Relaxed structures from a DFT study of these cases:
- the reaction Al(hfac)2* + F* + Hhfac(g) → Al(hfac)3* + HF(g) at a top Al atom (originally bonded to 5 F) on amorphous AlF3
- the reaction Al(hfac)3* → Al vacancy + Al(hfac)3(g) at a top Al atom (originally bonded to 5 F) on amorphous AlF3
- the reaction Al* + 3 F* → Al vacancy + AlF3(g) at a top Al atom (originally bonded to 5 F) on amorphous AlF3
- the reaction Al* + 3 F* + 3 Hhfac(g) → Al vacancy + Al(hfac)3(g) + 3 HF(g) at a top Al atom (originally bonded to 5 F) on amorphous AlF3
- a top Al atom (originally bonded to 5 F) carrying 2 hfac (the surface has 2 F fewer) on amorphous AlF3
- a top Al atom (originally bonded to 5 F) carrying 3 hfac (the surface has 3 F fewer) on amorphous AlF3

They can include metastable forms and reference structures, such as a clean host or a free molecule. Learned potentials proposed many of the starting structures, and made any amorphous part.

A slab (Al26C15F93H3O6), relaxed in r2SCAN+rVV10 with the first 46 atoms held:
143
Lattice="11.8 0 0 0 11.8 0 0 0 30" pbc="T T F"
F 4.232 4.825 6
F 7.532 1.779 6.13
F 10.342 5.325 6.443
F 2.016 9.974 6.829
F 7.903 9.888 6.899
Al 4.697 4.267 7.444
F 6.122 3.341 7.53
Al 11.364 5.458 7.707
F 3.71 11.646 7.723
Al 7.35 1.844 7.753
F 1.009 4.67 7.779
F 11.747 7.155 7.963
F 8.115 0.281 8.149
F 3.412 3.431 8.271
Al 2.283 10.611 8.316
F 5.844 1.202 8.478
F 8.47 3.032 8.482
Al 7.776 10.323 8.475
F 5.192 5.487 8.572
F 8.336 5.902 8.649
F 10.634 9.55 8.709
F 6.002 10.549 8.81
F 1.229 0.101 8.916
F 10.462 4.67 9.047
F 7.917 8.578 9.028
F 1.334 9.37 9.172
Al 4.735 11.797 9.189
F 10.519 0.716 9.45
Al 11.653 8.364 9.37
F 3.644 1.397 9.634
Al 8.75 4.389 9.651
F 3.485 10.546 9.693
F 10.215 7.314 9.765
F 1.349 2.265 10.023
F 6.98 4.283 10.031
F 1.316 7.132 9.981
Al 8.42 7.184 9.966
Al 3.026 3.008 10.056
Al 0.193 0.911 10.197
F 8.186 10.702 10.195
F 4.612 3.821 10.345
F 2.213 4.594 10.252
F 6.625 6.798 10.317
F 7.722 1.379 10.414
Al 5.566 5.362 10.387
F 4.015 6.357 10.532
F 5.346 0.253 10.85
F 9.385 3.321 10.911
F 8.818 5.69 10.917
Al 2.282 6.199 11.144
F 11.537 8.975 11.092
F 0.609 11.391 11.311
Al 8.472 0.208 11.352
F 11.24 1.864 11.535
F 8.548 8.08 11.552
F 9.971 11.067 11.745
F 3.233 2.492 11.784
F 0.741 5.865 11.995
F 5.294 9.866 11.996
F 5.892 5.146 12.146
F 2.486 7.573 12.281
Al 11.458 10.207 12.374
F 3.129 5.149 12.51
F 5.371 7.491 12.515
F 7.129 11.587 12.469
F 3.45 11.742 12.526
F 9.041 1.319 12.572
Al 9.973 2.832 12.59
Al 5.313 11.58 12.557
F 11.118 4.191 12.716
F 10.178 6.683 13.004
F 1.364 1.823 13.083
F 1.133 9.483 13.109
F 10.227 9.186 13.225
Al 3.159 1.563 13.315
Al 8.919 7.931 13.309
F 5.004 1.36 13.396
F 8.767 3.68 13.417
Al 11.596 5.677 13.521
Al 6.005 6.227 13.541
F 7.708 6.467 13.506
Al 5.499 8.984 13.55
F 7.35 8.985 13.48
F 11.639 11.432 13.734
F 3.752 8.958 13.872
F 10.913 2.111 14.039
Al 2.092 8.204 13.991
F 0.572 7.173 14.093
F 3.327 3.153 14.215
Al 3.079 4.917 14.242
F 5.468 10.685 14.154
F 1.308 4.753 14.301
F 4.934 5.156 14.405
Al 0.494 1.085 14.471
F 2.975 6.64 14.589
F 2.41 0.751 14.736
F 5.773 7.582 14.77
F 10.693 5.35 15.032
F 8.12 1.294 15.13
O 9.085 7.949 15.145
F 9.398 10.614 15.275
F 6.741 2.934 15.475
F 1.855 8.789 15.546
F 7.325 10.493 15.909
F 0.255 1.093 16.102
C 7.546 2.035 16.068
C 8.603 8.543 16.147
O 9.458 3.399 16.246
F 3.305 4.7 16.222
C 8.579 10.084 16.173
Al 10.221 5.004 16.748
O 8.43 5.671 16.701
F 6.769 1.244 16.825
C 8.575 2.797 16.913
F 2.33 2.911 17.043
O 0.17 4.324 16.963
F 11.428 9.372 17.056
O 10.782 6.72 17.248
C 7.942 7.939 17.207
C 2.484 4.178 17.296
C 1.186 4.987 17.293
C 7.759 6.565 17.274
F 8.904 10.555 17.384
F 5.989 5.017 17.491
C 1.281 6.335 17.609
C 0.132 7.122 17.566
H 2.232 6.78 17.858
H 7.409 8.574 17.9
C 0.166 8.595 17.996
C 6.582 6.038 18.121
C 8.418 2.835 18.296
F 1.389 9.023 18.284
F 3.227 4.358 18.366
F 5.656 6.974 18.355
O 9.979 4.589 18.582
H 7.693 2.203 18.781
C 9.196 3.71 19.042
F 11.21 8.716 19.107
F 7.021 5.594 19.312
C 9.16 3.647 20.573
F 8.085 2.988 21.023
F 10.254 3.004 21.011
F 9.157 4.868 21.107

A slab (Al26C15F93H3O6), relaxed in r2SCAN+rVV10 with the first 46 atoms held:
143
Lattice="11.8 0 0 0 11.8 0 0 0 30" pbc="T T F"
F 4.232 4.825 6
F 7.532 1.779 6.13
F 10.342 5.325 6.443
F 2.016 9.974 6.829
F 7.903 9.888 6.899
Al 4.697 4.267 7.444
F 6.122 3.341 7.53
Al 11.364 5.458 7.707
F 3.71 11.646 7.723
Al 7.35 1.844 7.753
F 1.009 4.67 7.779
F 11.747 7.155 7.963
F 8.115 0.281 8.149
F 3.412 3.431 8.271
Al 2.283 10.611 8.316
F 5.844 1.202 8.478
F 8.47 3.032 8.482
Al 7.776 10.323 8.475
F 5.192 5.487 8.572
F 8.336 5.902 8.649
F 10.634 9.55 8.709
F 6.002 10.549 8.81
F 1.229 0.101 8.916
F 10.462 4.67 9.047
F 7.917 8.578 9.028
F 1.334 9.37 9.172
Al 4.735 11.797 9.189
F 10.519 0.716 9.45
Al 11.653 8.364 9.37
F 3.644 1.397 9.634
Al 8.75 4.389 9.651
F 3.485 10.546 9.693
F 10.215 7.314 9.765
F 1.349 2.265 10.023
F 6.98 4.283 10.031
F 1.316 7.132 9.981
Al 8.42 7.184 9.966
Al 3.026 3.008 10.056
Al 0.193 0.911 10.197
F 8.186 10.702 10.195
F 4.612 3.821 10.345
F 2.213 4.594 10.252
F 6.625 6.798 10.317
F 7.722 1.379 10.414
Al 5.566 5.362 10.387
F 4.015 6.357 10.532
F 5.338 0.239 10.86
F 9.39 3.32 10.907
F 8.817 5.689 10.917
F 11.537 8.973 11.095
Al 2.282 6.204 11.151
Al 8.474 0.209 11.35
F 0.62 11.388 11.302
F 11.24 1.864 11.539
F 8.558 8.088 11.532
F 9.981 11.081 11.724
F 3.24 2.48 11.781
F 0.741 5.86 11.997
F 5.263 9.854 12.019
F 5.892 5.139 12.146
F 2.483 7.574 12.301
Al 11.459 10.214 12.367
F 3.128 5.154 12.514
F 5.331 7.468 12.535
F 7.131 11.574 12.463
F 3.453 11.731 12.547
F 9.037 1.319 12.574
Al 9.965 2.837 12.588
Al 5.319 11.565 12.572
F 11.106 4.198 12.737
F 10.187 6.692 12.976
F 1.363 1.843 13.087
F 1.124 9.487 13.123
F 10.201 9.22 13.219
Al 3.159 1.56 13.315
Al 8.916 7.924 13.283
F 5.008 1.344 13.412
F 8.749 3.692 13.397
F 7.325 8.929 13.436
Al 11.594 5.687 13.526
Al 6.01 6.214 13.546
F 7.714 6.448 13.489
Al 5.488 8.961 13.563
F 11.643 11.459 13.701
F 3.744 8.958 13.921
F 10.9 2.122 14.045
Al 2.078 8.209 14.021
F 0.566 7.181 14.091
F 3.332 3.152 14.201
Al 3.076 4.917 14.245
F 5.52 10.658 14.181
F 1.302 4.755 14.303
F 4.927 5.153 14.409
Al 0.487 1.098 14.465
F 2.962 6.635 14.618
F 2.399 0.755 14.736
F 5.785 7.565 14.784
F 8.023 1.514 15.05
F 8.412 10.703 14.989
F 10.69 5.422 15.057
O 9.117 7.933 15.103
F 6.606 3.066 15.59
F 1.806 8.788 15.576
F 10.386 10.343 15.788
C 9.088 10.153 16.006
F 0.233 1.081 16.094
C 7.479 2.154 16.068
C 8.792 8.643 16.096
O 9.389 3.52 16.238
F 3.301 4.636 16.224
F 6.774 1.276 16.8
Al 10.251 5.063 16.778
O 8.495 5.836 16.832
F 2.31 2.777 16.868
C 8.522 2.9 16.91
O 0.172 4.274 16.907
F 8.746 10.799 17.128
C 2.486 4.007 17.248
C 8.135 8.157 17.215
C 1.209 4.841 17.334
O 10.917 6.725 17.359
C 7.887 6.795 17.368
F 5.916 5.527 17.596
C 1.355 6.131 17.82
C 0.262 6.992 17.811
F 11.517 9.3 17.85
H 7.704 8.856 17.914
H 2.313 6.48 18.172
C 8.393 2.906 18.296
F 3.243 4.065 18.321
C 6.716 6.366 18.273
C 0.391 8.359 18.493
O 10.033 4.584 18.598
F 1.659 8.739 18.631
F 5.976 7.396 18.689
H 7.663 2.277 18.779
C 9.217 3.732 19.049
F 7.166 5.718 19.36
F 11.658 8.237 19.73
C 9.197 3.633 20.579
F 10.248 2.901 20.986
F 8.083 3.041 21.028
F 9.289 4.837 21.141

A slab (Al26C15F93H3O6), relaxed in r2SCAN+rVV10 with the first 46 atoms held:
143
Lattice="11.8 0 0 0 11.8 0 0 0 30" pbc="T T F"
F 4.232 4.825 6
F 7.532 1.779 6.13
F 10.342 5.325 6.443
F 2.016 9.974 6.829
F 7.903 9.888 6.899
Al 4.697 4.267 7.444
F 6.122 3.341 7.53
Al 11.364 5.458 7.707
F 3.71 11.646 7.723
Al 7.35 1.844 7.753
F 1.009 4.67 7.779
F 11.747 7.155 7.963
F 8.115 0.281 8.149
F 3.412 3.431 8.271
Al 2.283 10.611 8.316
F 5.844 1.202 8.478
F 8.47 3.032 8.482
Al 7.776 10.323 8.475
F 5.192 5.487 8.572
F 8.336 5.902 8.649
F 10.634 9.55 8.709
F 6.002 10.549 8.81
F 1.229 0.101 8.916
F 10.462 4.67 9.047
F 7.917 8.578 9.028
F 1.334 9.37 9.172
Al 4.735 11.797 9.189
F 10.519 0.716 9.45
Al 11.653 8.364 9.37
F 3.644 1.397 9.634
Al 8.75 4.389 9.651
F 3.485 10.546 9.693
F 10.215 7.314 9.765
F 1.349 2.265 10.023
F 6.98 4.283 10.031
F 1.316 7.132 9.981
Al 8.42 7.184 9.966
Al 3.026 3.008 10.056
Al 0.193 0.911 10.197
F 8.186 10.702 10.195
F 4.612 3.821 10.345
F 2.213 4.594 10.252
F 6.625 6.798 10.317
F 7.722 1.379 10.414
Al 5.566 5.362 10.387
F 4.015 6.357 10.532
F 5.341 0.239 10.856
F 9.363 3.333 10.937
F 8.816 5.693 10.916
Al 2.282 6.2 11.144
F 11.528 8.977 11.097
F 0.605 11.396 11.313
Al 8.474 0.209 11.354
F 11.228 1.878 11.53
F 8.568 8.092 11.53
F 9.972 11.071 11.744
F 3.242 2.476 11.775
F 0.733 5.858 11.974
F 5.269 9.848 12.004
F 5.883 5.127 12.146
F 2.497 7.569 12.291
Al 11.455 10.213 12.378
F 3.138 5.163 12.509
F 5.333 7.458 12.523
F 7.13 11.568 12.46
F 3.458 11.717 12.537
F 9.03 1.313 12.589
Al 9.958 2.833 12.614
Al 5.321 11.558 12.565
F 11.064 4.224 12.758
F 10.182 6.69 12.983
F 1.37 1.797 13.063
F 1.151 9.509 13.085
F 10.214 9.203 13.245
Al 3.164 1.546 13.305
Al 8.911 7.917 13.282
F 5.009 1.336 13.402
F 7.324 8.928 13.418
F 8.754 3.642 13.486
Al 11.609 5.706 13.519
Al 6.001 6.204 13.542
F 7.704 6.439 13.463
Al 5.499 8.953 13.545
F 11.638 11.437 13.742
F 3.759 8.943 13.902
F 10.929 2.113 14.032
F 0.588 7.217 14.039
Al 2.091 8.226 13.986
F 3.328 3.144 14.177
F 1.289 4.746 14.226
Al 3.056 4.901 14.234
F 5.522 10.647 14.171
F 4.917 5.151 14.417
Al 0.506 1.091 14.472
F 2.414 0.746 14.732
F 2.938 6.614 14.65
F 5.786 7.561 14.77
F 8.491 10.682 14.926
F 10.8 5.563 15.112
O 9.045 7.902 15.108
F 1.827 8.84 15.526
F 8.749 1.45 15.705
C 9.013 10.117 16.019
F 10.341 10.267 15.969
F 0.283 1.146 16.105
F 7.325 3.036 16.1
C 8.704 8.611 16.094
F 3.167 4.458 16.187
O 10.047 3.682 16.581
C 8.223 2.205 16.659
O 0.719 5.05 16.937
Al 10.66 5.4 16.902
O 8.807 5.859 17.042
F 8.552 10.767 17.089
C 8.098 8.118 17.24
O 11.009 7.219 17.31
C 9.278 3.063 17.364
C 3.009 5.194 17.399
C 1.616 5.813 17.397
F 3.994 6.065 17.425
F 7.558 1.42 17.52
C 8.093 6.762 17.544
C 0.24 7.71 17.837
F 0.68 10.053 17.768
C 1.484 7.086 17.908
H 7.635 8.81 17.926
F 3.175 4.296 18.345
F 6.573 5.131 18.33
H 2.336 7.622 18.292
C 0.099 9.102 18.484
C 7.167 6.278 18.675
F 10.61 9.412 18.657
C 9.258 3.173 18.752
O 10.693 5.052 18.767
F 6.216 7.168 18.979
H 8.633 2.524 19.344
C 10.043 4.144 19.359
F 0.682 9.077 19.697
F 7.886 6.052 19.79
C 10.191 4.162 20.884
F 11.366 3.599 21.215
F 10.184 5.408 21.357
F 9.217 3.474 21.492

A slab (Al26C15F93H3O6), relaxed in r2SCAN+rVV10 with the first 46 atoms held:
143
Lattice="11.8 0 0 0 11.8 0 0 0 30" pbc="T T F"
F 4.232 4.825 6
F 7.532 1.779 6.13
F 10.342 5.325 6.443
F 2.016 9.974 6.829
F 7.903 9.888 6.899
Al 4.697 4.267 7.444
F 6.122 3.341 7.53
Al 11.364 5.458 7.707
F 3.71 11.646 7.723
Al 7.35 1.844 7.753
F 1.009 4.67 7.779
F 11.747 7.155 7.963
F 8.115 0.281 8.149
F 3.412 3.431 8.271
Al 2.283 10.611 8.316
F 5.844 1.202 8.478
F 8.47 3.032 8.482
Al 7.776 10.323 8.475
F 5.192 5.487 8.572
F 8.336 5.902 8.649
F 10.634 9.55 8.709
F 6.002 10.549 8.81
F 1.229 0.101 8.916
F 10.462 4.67 9.047
F 7.917 8.578 9.028
F 1.334 9.37 9.172
Al 4.735 11.797 9.189
F 10.519 0.716 9.45
Al 11.653 8.364 9.37
F 3.644 1.397 9.634
Al 8.75 4.389 9.651
F 3.485 10.546 9.693
F 10.215 7.314 9.765
F 1.349 2.265 10.023
F 6.98 4.283 10.031
F 1.316 7.132 9.981
Al 8.42 7.184 9.966
Al 3.026 3.008 10.056
Al 0.193 0.911 10.197
F 8.186 10.702 10.195
F 4.612 3.821 10.345
F 2.213 4.594 10.252
F 6.625 6.798 10.317
F 7.722 1.379 10.414
Al 5.566 5.362 10.387
F 4.015 6.357 10.532
F 5.319 0.18 10.879
F 8.837 5.678 10.91
F 9.315 3.308 10.963
F 11.462 9.046 11.086
Al 2.262 6.18 11.166
Al 8.366 0.199 11.399
F 0.558 11.446 11.351
F 11.277 1.939 11.474
F 8.563 8.197 11.459
F 3.222 2.461 11.763
F 0.562 5.767 11.84
F 9.931 11.268 11.825
F 5.209 9.756 12.039
F 5.898 5.077 12.155
F 2.383 7.57 12.275
Al 11.416 10.242 12.396
Al 10.102 2.716 12.452
F 2.911 5.155 12.545
F 7.073 11.574 12.506
F 3.381 11.701 12.516
F 8.861 1.523 12.63
Al 5.227 11.457 12.595
F 5.336 7.319 12.665
F 10.547 4.328 12.835
F 10.134 6.839 12.85
F 1.319 1.768 13.023
F 1.127 9.573 13.035
F 10.125 9.329 13.235
Al 3.139 1.546 13.291
F 7.721 6.627 13.257
Al 8.814 8.013 13.253
F 4.95 1.277 13.418
Al 11.489 5.803 13.377
F 7.305 9.04 13.42
Al 5.464 8.818 13.608
Al 6.104 5.99 13.764
F 11.582 11.458 13.811
F 10.883 2.135 13.95
F 0.436 7.305 13.906
Al 2.003 8.237 13.985
F 3.695 8.868 13.953
F 1.02 4.745 14.093
F 3.167 3.114 14.158
F 5.417 10.589 14.179
Al 2.837 4.929 14.344
F 4.57 5.27 14.353
Al 0.526 1.097 14.471
F 2.336 0.7 14.706
F 2.624 6.666 14.684
F 6.953 4.943 14.795
F 10.615 5.583 14.919
F 5.84 7.546 14.861
O 9.153 8.025 15.125
F 8.341 10.909 15.077
F 7.508 2.166 15.192
F 1.587 8.97 15.45
C 9.345 8.949 15.979
F 0.27 1.397 16.074
F 7.044 9.486 16.093
C 8.256 10.039 16.1
O 2.574 4.526 16.15
F 5.037 3.559 16.329
O 9.463 3.96 16.33
C 7.967 2.179 16.444
F 9.043 1.39 16.502
Al 10.468 5.492 16.638
F 4.01 1.696 16.735
O 11.479 6.988 16.846
C 10.427 9.125 16.827
C 8.389 3.592 16.866
C 4.143 2.972 17.114
C 2.779 3.692 17.059
C 11.437 8.212 17.12
O 0.04 4.518 17.224
F 8.364 10.731 17.239
F 7.024 1.677 17.25
H 10.477 10.065 17.357
O 9.162 6.171 17.681
C 7.649 4.343 17.78
F 1.842 7.952 17.985
F 1.029 9.966 17.98
C 1.875 3.322 18.061
C 0.563 3.751 18.076
C 8.081 5.614 18.085
C 0.737 8.674 18.094
H 6.731 3.963 18.192
F 4.621 2.977 18.376
F 7.038 7.694 18.398
F 10.609 2.308 18.715
H 2.204 2.634 18.824
C 7.255 6.52 18.996
C 11.422 3.261 19.186
F 6.074 5.976 19.306
F 0.244 8.477 19.346
F 10.649 4.285 19.598
F 7.924 6.747 20.135
F 0.273 2.777 20.241

A slab (Al26C15F93H3O6), relaxed in r2SCAN+rVV10 with the first 46 atoms held:
143
Lattice="11.8 0 0 0 11.8 0 0 0 30" pbc="T T F"
F 4.232 4.825 6
F 7.532 1.779 6.13
F 10.342 5.325 6.443
F 2.016 9.974 6.829
F 7.903 9.888 6.899
Al 4.697 4.267 7.444
F 6.122 3.341 7.53
Al 11.364 5.458 7.707
F 3.71 11.646 7.723
Al 7.35 1.844 7.753
F 1.009 4.67 7.779
F 11.747 7.155 7.963
F 8.115 0.281 8.149
F 3.412 3.431 8.271
Al 2.283 10.611 8.316
F 5.844 1.202 8.478
F 8.47 3.032 8.482
Al 7.776 10.323 8.475
F 5.192 5.487 8.572
F 8.336 5.902 8.649
F 10.634 9.55 8.709
F 6.002 10.549 8.81
F 1.229 0.101 8.916
F 10.462 4.67 9.047
F 7.917 8.578 9.028
F 1.334 9.37 9.172
Al 4.735 11.797 9.189
F 10.519 0.716 9.45
Al 11.653 8.364 9.37
F 3.644 1.397 9.634
Al 8.75 4.389 9.651
F 3.485 10.546 9.693
F 10.215 7.314 9.765
F 1.349 2.265 10.023
F 6.98 4.283 10.031
F 1.316 7.132 9.981
Al 8.42 7.184 9.966
Al 3.026 3.008 10.056
Al 0.193 0.911 10.197
F 8.186 10.702 10.195
F 4.612 3.821 10.345
F 2.213 4.594 10.252
F 6.625 6.798 10.317
F 7.722 1.379 10.414
Al 5.566 5.362 10.387
F 4.015 6.357 10.532
F 5.341 0.266 10.859
F 8.824 5.679 10.916
F 9.347 3.34 10.997
F 11.474 9.027 11.075
Al 2.249 6.176 11.202
F 0.575 11.424 11.314
Al 8.413 0.213 11.383
F 11.301 1.935 11.486
F 8.514 8.09 11.532
F 3.2 2.486 11.768
F 9.946 11.233 11.791
F 0.6 5.774 11.952
F 5.285 9.908 11.997
F 5.875 5.164 12.147
F 2.393 7.609 12.238
Al 11.43 10.229 12.382
Al 10.157 2.728 12.493
F 5.323 7.522 12.502
F 7.114 11.628 12.499
F 8.93 1.512 12.609
F 3.03 5.194 12.591
Al 5.272 11.603 12.581
F 3.427 11.773 12.562
F 10.606 4.326 12.922
F 10.123 6.764 12.97
F 1.126 9.559 13.038
F 1.328 1.788 13.08
F 10.143 9.276 13.188
Al 3.137 1.618 13.337
Al 8.852 7.973 13.307
F 4.991 1.395 13.385
F 7.31 9.003 13.444
F 7.637 6.472 13.502
Al 5.458 9.007 13.548
Al 11.539 5.783 13.555
Al 5.912 6.262 13.557
F 11.6 11.467 13.712
F 3.71 9.043 13.807
F 10.919 2.128 13.986
F 0.511 7.298 14.001
Al 2.059 8.276 13.978
F 7.235 3.26 14.131
F 3.252 3.172 14.17
F 1.125 4.793 14.191
F 5.487 10.707 14.174
Al 2.952 4.967 14.44
F 4.885 5.205 14.422
Al 0.529 1.042 14.522
F 2.899 6.762 14.526
F 2.36 0.759 14.763
F 5.723 7.65 14.763
F 7.373 1.26 14.971
F 10.669 5.587 15.101
O 9.077 7.958 15.101
F 8.789 10.756 15.052
C 7.153 2.544 15.276
F 1.771 8.976 15.468
F 5.911 2.66 15.743
O 9.182 3.648 15.793
F 10.652 10.12 15.964
F 0.048 0.987 16.087
F 2.931 4.79 16.104
C 8.856 8.646 16.142
C 9.33 10.107 16.103
C 8.18 3.054 16.295
Al 10.162 4.954 16.722
O 8.438 5.852 16.808
F 2.201 2.4 16.926
O 11.778 4.007 16.855
F 9.003 10.782 17.207
C 8.217 8.171 17.27
C 7.904 6.816 17.406
C 7.927 2.815 17.634
O 10.858 6.439 17.558
C 0.915 4.285 17.656
F 5.858 5.705 17.688
H 7.065 2.238 17.929
C 1.853 3.116 17.99
H 7.885 8.869 18.022
C 0.149 6.498 18.21
F 11.758 8.851 18.202
C 1.084 5.492 18.34
O 9.726 4.145 18.381
C 6.77 6.411 18.367
C 8.792 3.334 18.599
F 2.964 3.517 18.615
F 1.181 2.307 18.832
H 1.966 5.646 18.938
F 6.165 7.46 18.924
C 0.337 7.821 18.955
F 1.6 8.011 19.341
F 7.248 5.634 19.354
C 8.649 2.887 20.06
F 11.363 7.81 20.06
F 9.521 1.894 20.292
F 7.418 2.43 20.317
F 8.915 3.885 20.898
